Relaxed structures from a DFT study of one Ti atom on free-standing monolayer 1T-HfS2 with one S vacancy in the upper face

They can include metastable forms and reference structures, such as a clean host or a free molecule. Learned potentials proposed many of the starting structures, and made any amorphous part.

A slab (Hf16S31Ti), relaxed in r2SCAN+rVV10:
48
Lattice="14.5334 0 0 -7.2667 12.5863 0 0 0 17" pbc="T T F"
S 5.348 11.481 6.645
S 0.058 2.113 6.876
S 10.783 2.127 6.908
S 7.232 8.278 6.908
S -5.409 11.584 6.876
S 3.691 2.133 7.019
S -1.838 5.232 7.003
S 1.848 5.228 7.035
S 9.058 5.232 7.047
S 3.616 8.337 6.967
S -3.656 8.381 7.002
S -0.012 8.386 7.015
S -1.817 11.576 7.035
S 1.76 11.552 6.967
S 7.237 2.11 7.073
S 5.444 5.215 7.073
Hf 12.712 1.018 8.046
Hf 7.235 10.504 8.046
Hf 1.901 1.1 8.284
Hf 3.668 10.511 8.305
Hf 9.099 1.04 8.435
Hf -0.013 4.206 8.42
Hf -1.836 7.333 8.446
Hf 1.823 7.369 8.434
Hf 5.448 7.363 8.435
Hf -3.633 10.476 8.418
Hf 0.024 10.484 8.434
Hf 5.491 1.042 8.532
Hf 3.646 4.238 8.532
Hf 7.271 4.2 8.542
Hf 10.886 4.174 8.458
Hf 9.056 7.344 8.458
S 11.014 0.022 9.803
S 12.759 2.965 9.753
S 5.523 9.53 9.803
S 8.945 9.571 9.753
S 3.527 0.002 9.855
S 1.764 3.057 9.856
S 9.12 3.126 9.925
S -0.011 6.272 9.865
S 3.626 6.334 9.921
S 7.266 6.339 9.925
S 10.894 6.292 9.886
S -1.842 9.444 9.865
S 1.879 9.478 9.854
S 0.03 12.563 9.921
S 5.443 3.145 9.972
Ti 5.99 11.851 10.355

A slab (Hf16S31Ti), relaxed in r2SCAN+rVV10:
48
Lattice="14.5334 0 0 -7.2667 12.5863 0 0 0 17" pbc="T T F"
S -5.312 11.586 6.704
S 5.306 11.586 6.705
S 7.264 8.171 6.792
S -0.003 2.128 6.919
S 3.697 2.114 7.012
S 10.833 2.114 7.013
S -1.847 5.233 7.041
S 1.842 5.233 7.042
S -3.635 8.367 6.996
S -0.003 8.398 7.026
S 3.629 8.367 6.995
S -1.771 11.593 7.023
S 1.766 11.593 7.022
S 7.265 2.108 7.143
S 5.464 5.192 7.082
S 9.065 5.193 7.084
Hf 7.265 10.466 7.73
Hf 1.823 1.035 8.246
Hf 12.708 1.033 8.248
Hf -3.607 10.499 8.328
Hf 3.604 10.501 8.329
Hf -0.001 4.189 8.446
Hf 5.461 7.335 8.414
Hf 9.067 7.335 8.416
Hf 5.448 1.052 8.545
Hf 9.081 1.052 8.545
Hf 3.628 4.193 8.524
Hf 10.903 4.191 8.525
Hf -1.819 7.331 8.46
Hf 1.816 7.332 8.459
Hf -0.001 10.484 8.489
Hf 7.265 4.199 8.593
S 5.619 9.611 9.663
S 8.909 9.614 9.662
S 1.766 3.022 9.842
S 12.764 3.023 9.842
S -3.793 12.542 9.844
S 3.79 12.541 9.845
S -0.002 6.276 9.89
S 3.656 6.324 9.917
S 10.873 6.324 9.917
S 7.264 6.363 9.923
S -1.881 9.459 9.864
S 1.876 9.458 9.863
S 5.421 3.132 9.995
S 9.108 3.132 9.997
S -0.002 12.553 9.981
Ti 7.26 11.426 10.296

A slab (Hf16S31Ti), relaxed in r2SCAN+rVV10:
48
Lattice="14.5334 0 0 -7.2667 12.5863 0 0 0 17" pbc="T T F"
S -5.381 11.497 6.646
S -0.091 2.129 6.874
S 3.718 2.143 6.906
S 7.27 8.294 6.906
S 5.377 11.6 6.874
S 10.81 2.149 7.017
S -1.88 5.244 7.033
S 1.806 5.248 7
S 5.444 5.248 7.045
S -3.648 8.353 6.965
S -0.019 8.402 7.013
S 3.625 8.398 7
S -1.791 11.569 6.965
S 1.785 11.593 7.033
S 7.265 2.126 7.072
S 9.058 5.232 7.072
Hf 1.79 1.036 8.044
Hf 7.265 10.518 8.045
Hf 12.6 1.116 8.282
Hf -3.697 10.525 8.303
Hf 5.402 1.056 8.434
Hf -0.018 4.222 8.417
Hf 1.804 7.349 8.443
Hf -1.854 7.385 8.432
Hf 9.053 7.38 8.434
Hf -0.055 10.499 8.432
Hf 3.601 10.491 8.417
Hf 9.01 1.058 8.53
Hf 3.615 4.191 8.456
Hf 7.23 4.216 8.54
Hf 10.855 4.254 8.53
Hf 5.445 7.36 8.456
S 3.489 0.038 9.8
S 1.743 2.981 9.752
S 8.978 9.546 9.8
S 5.556 9.586 9.752
S 10.975 0.018 9.854
S 5.382 3.143 9.924
S 12.738 3.073 9.854
S -0.021 6.288 9.863
S 3.607 6.308 9.884
S -3.657 6.35 9.919
S 7.236 6.354 9.924
S -1.91 9.493 9.852
S 1.81 9.46 9.863
S -0.061 12.579 9.919
S 9.059 3.161 9.97
Ti -6.019 11.866 10.354

A slab (Hf16S31Ti, net moment 2 μB), relaxed in r2SCAN+rVV10:
48
Lattice="14.5334 0 0 -7.2667 12.5863 0 0 0 17" pbc="T T F"
Ti 5.426 9.39 6.571
S 3.79 2.193 7.316
S 10.77 2.151 7.314
S 7.306 8.232 7.293
S 3.544 8.331 7.386
S -0.01 8.373 7.449
S 1.836 11.52 7.446
S 5.485 11.58 7.353
S 0.004 2.032 7.476
S 7.276 2.106 7.474
S -1.833 5.247 7.463
S 1.822 5.239 7.457
S 9.081 5.219 7.458
S 5.464 5.262 7.454
S -3.638 8.394 7.451
S -1.826 11.541 7.473
S -5.573 11.563 7.546
Hf 2.083 1.218 8.605
Hf 12.472 1.156 8.621
Hf 7.194 10.191 8.749
Hf 5.537 1.031 8.912
Hf 9.051 1.009 8.907
Hf 0.006 4.22 8.874
Hf 3.676 4.33 8.935
Hf 10.862 4.28 8.943
Hf 9.038 7.345 8.911
Hf -1.819 7.356 8.905
Hf 1.843 7.368 8.936
Hf 5.425 7.403 8.881
Hf 0.045 10.438 8.867
Hf 3.739 10.435 8.864
Hf -3.653 10.464 8.89
Hf 7.268 4.24 8.964
S 3.564 0.067 10.249
S 12.703 3.042 10.24
S 1.83 3.062 10.25
S 10.975 0.041 10.263
S 5.437 3.14 10.336
S 9.093 3.126 10.336
S -0.009 6.268 10.339
S 9.039 9.449 10.312
S -1.834 9.454 10.327
S 1.823 9.466 10.34
S 3.628 6.305 10.398
S 7.25 6.291 10.366
S 10.888 6.308 10.367
S 5.489 9.468 10.429
S 0.011 12.568 10.355

A slab (Hf16S31Ti, net moment 2 μB), relaxed in r2SCAN+rVV10:
48
Lattice="14.5334 0 0 -7.2667 12.5863 0 0 0 17" pbc="T T F"
Ti 14.53 0.001 6.694
S 3.679 2.126 7.304
S 10.852 2.125 7.305
S -0.003 2.239 7.259
S 7.264 8.338 7.305
S -5.331 11.469 7.258
S 5.326 11.468 7.26
S 7.264 2.103 7.43
S 5.451 5.244 7.43
S 9.078 5.244 7.429
S -1.835 5.271 7.413
S 1.831 5.271 7.414
S -3.621 8.365 7.413
S -0.002 8.392 7.44
S 3.617 8.365 7.415
S -1.788 11.54 7.413
S 1.785 11.54 7.414
Hf 1.904 1.101 8.623
Hf 12.626 1.101 8.627
Hf 7.265 10.387 8.625
Hf -0.002 4.184 8.83
Hf -3.647 10.497 8.828
Hf 3.642 10.496 8.831
Hf 5.457 1.025 8.858
Hf 9.071 1.025 8.858
Hf 3.614 4.218 8.859
Hf 7.264 4.197 8.893
Hf 10.915 4.218 8.858
Hf -1.81 7.349 8.882
Hf 1.806 7.348 8.883
Hf 5.421 7.347 8.859
Hf 9.108 7.347 8.858
Hf -0.002 10.479 8.882
S 3.543 0.043 10.233
S 10.985 0.043 10.234
S 1.807 3.051 10.233
S 12.722 3.051 10.234
S 5.528 9.496 10.234
S 9.002 9.496 10.233
S 7.265 0.011 10.305
S 5.43 3.137 10.286
S 9.099 3.137 10.286
S -0.002 6.264 10.305
S 3.639 6.289 10.306
S 7.265 6.315 10.287
S 10.89 6.289 10.304
S -1.845 9.456 10.305
S 1.84 9.456 10.306

A slab (Hf16S31Ti, net moment 2 μB), relaxed in r2SCAN+rVV10:
48
Lattice="14.5334 0 0 -7.2667 12.5863 0 0 0 17" pbc="T T F"
Ti 12.649 1.088 6.43
S 3.744 2.184 7.468
S 7.248 8.252 7.469
S -0.049 2.022 7.638
S 7.286 2.106 7.61
S 10.811 2.149 7.575
S -1.829 5.214 7.608
S 1.806 5.232 7.592
S 5.463 5.237 7.614
S 9.086 5.224 7.61
S -3.642 8.369 7.551
S -0.004 8.393 7.559
S 3.639 8.407 7.592
S -5.526 11.581 7.6
S -1.803 11.556 7.551
S 1.837 11.563 7.609
S 5.491 11.617 7.638
Hf 2.076 1.165 8.803
Hf 7.296 10.206 8.804
Hf 1.811 7.345 9.001
Hf -1.816 7.357 8.998
Hf -3.616 10.478 8.965
Hf -0.013 10.481 8.998
Hf 5.538 1.045 9.056
Hf 9.034 1.026 9.128
Hf 12.483 1.184 9.145
Hf -0.008 4.249 9.08
Hf 7.276 4.19 9.094
Hf 10.895 4.249 9.127
Hf 3.655 4.252 9.054
Hf 5.411 7.295 9.054
Hf 9.13 7.267 9.057
Hf 3.582 10.469 9.08
S 3.571 0.025 10.395
S 1.81 3.052 10.406
S -1.838 9.452 10.435
S 5.528 9.492 10.406
S 9.031 9.481 10.396
S 5.434 3.138 10.499
S 9.081 3.148 10.522
S -3.612 6.335 10.53
S -0.006 6.314 10.484
S 3.611 6.306 10.512
S 7.266 6.311 10.499
S 1.795 9.434 10.484
S -0.026 12.547 10.53
S -1.8 3.183 10.57
S 3.61 12.554 10.57

A slab (Hf16S31Ti), relaxed in r2SCAN+rVV10:
48
Lattice="14.5334 0 0 -7.2667 12.5863 0 0 0 17" pbc="T T F"
S 5.551 10.944 6.522
Hf 11.295 0.166 6.863
S 3.638 8.125 6.987
S 7.37 8.104 7.017
S 3.763 2.22 7.12
S -5.461 11.673 7.133
S 1.838 11.657 7.074
S -3.596 8.413 7.24
S 0.001 8.414 7.179
S -1.784 11.639 7.172
S 7.309 2.209 7.256
S 10.848 2.499 7.27
S 1.801 5.182 7.261
S 5.51 5.176 7.258
S -1.8 5.327 7.366
S 9.112 5.301 7.357
S -0.206 1.953 7.582
Hf 7.292 10.183 8.108
Hf 3.66 10.2 8.321
Hf 2.062 1.226 8.427
Hf 1.805 7.337 8.583
Hf 5.435 7.271 8.612
Hf -3.588 10.542 8.582
Hf 0.107 10.564 8.558
Hf 5.577 1.08 8.698
Hf 9.065 1.239 8.728
Hf 3.679 4.264 8.741
Hf -1.772 7.443 8.728
Hf -0.001 4.302 8.8
Hf 7.319 4.261 8.818
Hf 9.176 7.328 8.765
Hf 10.914 4.346 8.925
Ti 12.454 1.813 8.981
S 3.936 12.498 9.405
S 5.579 9.535 9.798
S 1.899 9.461 9.95
S 8.964 9.621 9.91
S 3.574 0.083 10.01
S 7.311 0.015 10.113
S 1.863 3.092 10.1
S 3.657 6.356 10.113
S -1.773 9.609 10.053
S 5.452 3.156 10.162
S 0.078 6.421 10.164
S 7.261 6.396 10.154
S 9.045 3.207 10.308
S -3.581 6.532 10.285
S -1.772 3.532 10.478

A slab (Hf16S31Ti), relaxed in r2SCAN+rVV10:
48
Lattice="14.5334 0 0 -7.2667 12.5863 0 0 0 17" pbc="T T F"
S 10.668 2.246 6.941
S 7.277 8.119 6.941
S 0.034 2.158 6.959
S -5.383 11.541 6.958
S 3.693 2.134 7.058
S 7.212 2.105 7.143
S 5.427 5.197 7.143
S 9.049 5.227 7.125
S -1.853 5.259 7.098
S 1.852 5.268 7.109
S -3.641 8.355 7.097
S 0.012 8.4 7.12
S 3.618 8.388 7.116
S 1.804 11.529 7.115
S -1.781 11.56 7.109
S 5.539 11.591 7.395
Hf 12.568 1.36 8.143
Hf 7.46 10.208 8.144
Hf 1.924 1.113 8.318
Hf 9.065 1.057 8.54
Hf 0.006 4.255 8.492
Hf -1.821 7.342 8.515
Hf 5.446 7.326 8.54
Hf -3.581 10.467 8.492
Hf 5.489 1.039 8.613
Hf 3.642 4.237 8.613
Hf 7.239 4.182 8.615
Hf 10.83 4.246 8.585
Hf 1.819 7.348 8.561
Hf 9.09 7.259 8.585
Hf 3.553 10.445 8.584
Hf 0.005 10.491 8.56
S 10.963 0.112 9.903
S 1.745 3.041 9.903
S 12.739 3.08 9.898
S 5.577 9.442 9.903
S 9.035 9.496 9.898
S -3.762 12.581 9.903
S 9.073 3.14 10.023
S -3.621 6.302 10.041
S -0.018 6.273 9.975
S 3.618 6.296 10.04
S 7.254 6.29 10.023
S -1.845 9.438 9.975
Ti 5.885 11.791 9.97
S -0.007 12.574 10.04
S 5.422 3.132 10.053
S 1.813 9.44 10.059

A slab (Hf16S31Ti, net moment 2 μB), relaxed in r2SCAN+rVV10:
48
Lattice="14.5334 0 0 -7.2667 12.5863 0 0 0 17" pbc="T T F"
Ti 12.669 1.076 6.426
S -0.017 2.065 7.585
S 3.686 2.143 7.558
S -1.834 5.206 7.635
S 1.823 5.227 7.62
S 7.254 8.322 7.558
S -3.645 8.369 7.587
S 0 8.391 7.586
S 3.652 8.394 7.621
S -5.481 11.556 7.584
S -1.804 11.559 7.585
S 1.841 11.572 7.634
S 5.471 11.57 7.584
S 7.292 2.103 7.669
S 10.881 2.109 7.653
S 5.472 5.231 7.664
S 9.092 5.22 7.667
Hf 1.969 1.094 8.903
Hf 7.305 10.333 8.902
Hf 1.825 7.338 9.023
Hf -1.815 7.353 9.02
Hf -3.62 10.479 9.008
Hf -0.008 10.481 9.019
Hf 5.499 1.043 9.087
Hf 0.003 4.242 9.096
Hf 3.656 4.212 9.094
Hf 7.28 4.188 9.133
Hf 5.447 7.315 9.094
Hf 9.112 7.301 9.088
Hf 3.594 10.462 9.094
Hf 9.049 1.021 9.163
Hf 12.64 1.094 9.194
Hf 10.908 4.239 9.163
S 5.519 9.499 10.45
S 1.8 3.057 10.451
S 5.442 3.127 10.546
S -3.599 6.331 10.547
S 0.007 6.309 10.495
S 3.622 6.299 10.522
S 7.28 6.309 10.546
S -1.817 9.44 10.46
S 1.808 9.426 10.497
S -5.476 9.49 10.453
S -0.016 12.538 10.546
S -3.689 12.584 10.451
S -1.76 3.148 10.574
S 9.11 3.131 10.559
S 3.66 12.537 10.571

A slab (Hf16S31Ti), relaxed in r2SCAN+rVV10:
48
Lattice="14.5334 0 0 -7.2667 12.5863 0 0 0 17" pbc="T T F"
S 5.441 10.923 6.305
S 7.317 8.086 6.788
S 1.778 11.52 6.799
S 3.626 8.086 6.898
S -3.569 8.442 7.019
S 0.027 8.35 7.022
S -1.829 11.62 7.015
S 7.261 2.128 7.066
S 10.923 2.36 7.12
S 9.093 5.271 7.121
S -5.563 11.789 7.145
S 3.654 2.162 7.177
S 5.493 5.087 7.174
Hf 12.356 0.462 7.345
S -1.639 5.225 7.318
S 1.727 5.069 7.363
Hf 7.25 10.133 7.954
Hf 3.604 10.261 8.102
Hf 9.062 0.946 8.361
S -0.454 1.769 8.38
Hf -3.623 10.525 8.422
Hf 0.036 10.493 8.363
Hf 5.479 7.209 8.456
Hf 1.835 7.308 8.504
Hf 9.166 7.354 8.497
Hf 5.581 1.048 8.572
Hf 7.403 4.151 8.637
Hf -1.779 7.472 8.557
Hf 2.084 1.164 8.654
Hf 3.705 4.233 8.747
Hf 10.948 4.613 8.688
Hf -0.049 4.336 9.105
S 3.909 12.413 9.429
Ti 11.739 2.125 9.528
S 5.537 9.501 9.608
S 8.927 9.562 9.731
S 1.906 9.493 9.787
S 9.344 3.002 9.914
S -1.794 9.593 9.894
S 0.148 12.528 9.93
S 7.309 6.313 9.954
S 3.712 6.375 10.041
S -3.597 12.572 10.029
S 5.579 3.088 10.083
S -3.635 6.651 10.13
S 1.917 3.12 10.225
S 0.046 6.567 10.16
S -1.925 3.935 10.695

A slab (Hf16S31Ti), relaxed in r2SCAN+rVV10:
48
Lattice="14.5334 0 0 -7.2667 12.5863 0 0 0 17" pbc="T T F"
S 5.39 10.736 6.27
S -5.327 11.624 6.832
S 7.32 8.182 6.949
S 3.601 8.116 6.96
S -1.694 11.676 7.019
S 3.666 2.192 7.051
S -3.57 8.381 7.074
S 2.053 11.76 7.137
S 7.398 2.242 7.176
S 5.458 5.176 7.191
S 0.025 8.448 7.161
S 9.154 5.287 7.337
Hf 11.765 0.088 7.391
S 1.638 5.204 7.37
S -1.759 5.271 7.486
S 11.103 2.422 7.594
Hf 7.222 10.45 7.942
Hf 2.067 1.009 8.401
Hf 3.664 10.136 8.417
Hf -3.567 10.531 8.357
Hf 5.586 1.127 8.523
Hf 5.479 7.304 8.532
Hf 0.133 10.627 8.456
S 14.051 0.448 8.596
Hf 1.878 7.407 8.606
Hf 9.09 7.452 8.625
Hf 3.627 4.244 8.652
Hf 7.291 4.272 8.733
Hf -1.803 7.547 8.662
Hf 9.105 1.277 8.761
Hf 10.853 4.462 9.017
Hf -0.064 4.6 9.128
Ti 12.37 1.766 9.607
S 5.637 9.563 9.742
S -5.558 9.72 9.719
S 3.741 12.459 9.841
S 3.629 0.026 9.904
S 1.697 2.963 9.92
S -1.779 9.687 9.926
S 7.264 0.061 10.02
S 1.816 9.512 9.97
S 5.41 3.15 10.062
S 3.677 6.315 10.062
S 7.263 6.429 10.086
S -3.645 6.673 10.209
S 8.994 3.282 10.322
S 0.036 6.648 10.312
S -1.848 3.741 10.73
